Relaxed surfaces of LaAcO2Te (I4mm)

Miller indices refer to the conventional cell with roughly a = 4.2 Å, c = 13.3 Å. A slab's termination, or an adsorbate's site, needn't be the most stable one. Unless it was free, the lattice is the bulk crystal's, which may come from another functional.

A (001) slab (4 Ac, 4 La, 8 O and 4 Te atoms), relaxed in r2SCAN+rVV10 with the first 6 atoms held:
20
Lattice="5.9072 0 0 0 5.9072 0 0 0 29.1043" pbc="T T F"
Ac 0 0 12.438
Ac 2.954 2.954 12.438
Te 2.954 0 14.552
Te 0 2.954 14.552
La 0 0 16.629
La 2.954 2.954 16.629
Te 0 0 8.214
La 2.954 0 9.972
La 0 2.954 9.972
O 1.504 1.504 11.155
O 4.403 1.504 11.155
O 1.504 4.403 11.155
O 4.403 4.403 11.155
O 1.452 1.452 17.809
O 4.455 1.452 17.809
O 1.452 4.455 17.809
O 4.455 4.455 17.809
Ac 2.954 0 19.092
Ac 0 2.954 19.092
Te 2.954 2.954 20.917

A (110) slab (10 Ac, 10 La, 20 O and 10 Te atoms), relaxed in r2SCAN+rVV10:
50
Lattice="5.9072 0 0 0 13.3043 0 0 0 30.5679" pbc="T T F"
Te 0 13.193 7.666
Ac 2.954 11.118 8.098
La 2.954 1.912 8.241
O 1.579 3.062 9.394
O 4.328 3.062 9.394
O 1.602 9.964 9.425
O 4.305 9.964 9.425
La 0 2.105 10.815
Ac 2.954 4.504 10.83
Te 0 6.622 10.842
Ac 0 11.094 10.792
Te 2.954 13.221 10.782
La 2.954 8.731 10.904
O 1.492 3.244 12.314
O 4.416 3.244 12.314
O 1.482 9.878 12.359
O 4.425 9.878 12.359
Te 0 13.301 13.745
La 2.954 2.086 13.816
Ac 0 4.547 13.783
Te 2.954 6.637 13.833
La 0 8.713 13.811
Ac 2.954 11.183 13.826
O 1.482 3.238 15.268
O 4.425 3.238 15.268
O 1.482 9.89 15.3
O 4.425 9.89 15.3
Ac 2.954 4.531 16.742
Te 2.954 13.29 16.735
La 0 2.061 16.757
Te 0 6.649 16.823
La 2.954 8.739 16.752
Ac 0 11.2 16.785
O 1.482 3.226 18.209
O 4.425 3.226 18.209
O 1.492 9.896 18.254
O 4.416 9.896 18.254
La 2.954 2.079 19.664
Ac 2.954 11.156 19.738
Te 0 13.274 19.726
Ac 0 4.442 19.776
Te 2.954 6.569 19.786
La 0 8.757 19.752
O 1.602 3.312 21.143
O 4.305 3.312 21.143
O 1.579 9.714 21.174
O 4.328 9.714 21.174
La 2.954 8.564 22.327
Ac 2.954 4.466 22.47
Te 0 6.541 22.902

A (001) slab (2 Ac, 2 La, 4 O and 2 Te atoms), relaxed in r2SCAN+rVV10 with the first 4 atoms held:
10
Lattice="4.177 0 0 0 4.177 0 0 0 27.0274" pbc="T T F"
Te 0 0 12.475
La 2.088 2.088 14.552
O 2.088 0 15.715
O 0 2.088 15.715
La 0 0 8.041
O 2.088 0 9.091
O 0 2.088 9.091
Ac 2.088 2.088 10.498
Ac 0 0 17.106
Te 2.088 2.088 19.08

A (103) slab (5 Ac, 5 La, 10 O and 5 Te atoms), relaxed in r2SCAN+rVV10 with the first 7 atoms held:
25
Lattice="4.177 0 0 -2.0885 9.1382 0 0 0 29.4828" pbc="T T F"
O 2.088 7.178 12.461
O 0 5.746 13.981
La 0 3.467 14.704
Te 2.088 0.523 14.801
Ac 2.088 6.691 14.871
O 2.088 4.314 15.502
O 0 2.882 17.022
O 2.09 2.218 7.978
Ac 0.001 3.204 8.694
Te 2.089 6.275 8.734
La 0.001 9.116 8.717
O 0 0.871 9.432
O 0.001 8.634 10.986
La 0 6.315 11.626
Te 2.089 3.371 11.709
Ac 0 0.419 11.86
La 0 0.621 17.696
Ac 2.088 3.846 17.932
Te 0 6.817 17.88
O 2.088 1.43 18.529
O 0 0.054 20.07
La 2.088 6.949 20.779
Ac 2.088 1.01 20.878
Te -0.001 3.889 20.859
O -0.001 7.764 21.493

A (105) slab (12 Ac, 12 La, 24 O and 12 Te atoms), relaxed in r2SCAN+rVV10 with the first 22 atoms held:
60
Lattice="8.354 0 0 -2.0885 12.3813 0 0 0 29.2651" pbc="T T F"
Te 2.088 5.318 12.388
Te 6.265 5.318 12.388
O 0 10.582 12.877
O 4.177 10.582 12.877
La 0 8.196 13.018
La 4.177 8.196 13.018
O 2.088 8.821 13.999
O 6.265 8.821 13.999
Ac 2.088 11.279 13.972
Ac 6.265 11.279 13.972
Te 2.088 1.796 14.633
Te 6.265 1.796 14.633
O 0 7.059 15.121
O 4.177 7.059 15.121
La 0 4.673 15.262
La 4.177 4.673 15.262
O 2.088 5.298 16.243
O 6.265 5.298 16.243
Ac 2.088 7.757 16.216
Ac 6.265 7.757 16.216
Te 0 10.654 16.877
Te 4.177 10.654 16.877
Te 0.002 0.401 7.966
O 2.069 5.271 8.522
O 6.289 5.273 8.521
La 1.987 2.968 8.683
La 6.37 2.969 8.683
Ac 4.18 5.995 9.449
O 4.179 3.455 9.455
Ac 0.002 6.106 9.483
O 0.001 3.652 9.671
Te 2.101 8.898 10.167
Te 6.251 8.82 10.265
O 2.102 1.732 10.666
O 6.253 1.732 10.665
La -0.058 11.613 10.747
La 4.236 11.613 10.747
Ac 4.179 2.387 11.739
O 2.088 12.31 11.679
Ac 0 2.391 11.78
O 6.267 12.321 11.79
La 0 1.199 17.448
O -0.001 3.551 17.367
La 4.175 1.201 17.465
O 4.177 3.559 17.478
O 2.106 1.761 18.499
O 6.246 1.76 18.498
Ac 2.037 4.325 18.493
Ac 6.316 4.326 18.494
Te 0.008 7.164 19.022
Te 4.172 7.081 19.098
O 6.265 12.247 19.493
O 4.175 0.011 19.656
La 2.083 9.948 19.673
La 6.266 9.858 19.65
Ac 2.006 0.546 20.561
Ac 6.345 0.543 20.559
O -0.017 10.534 20.573
O 4.191 10.532 20.568
Te -0.003 3.188 21.294
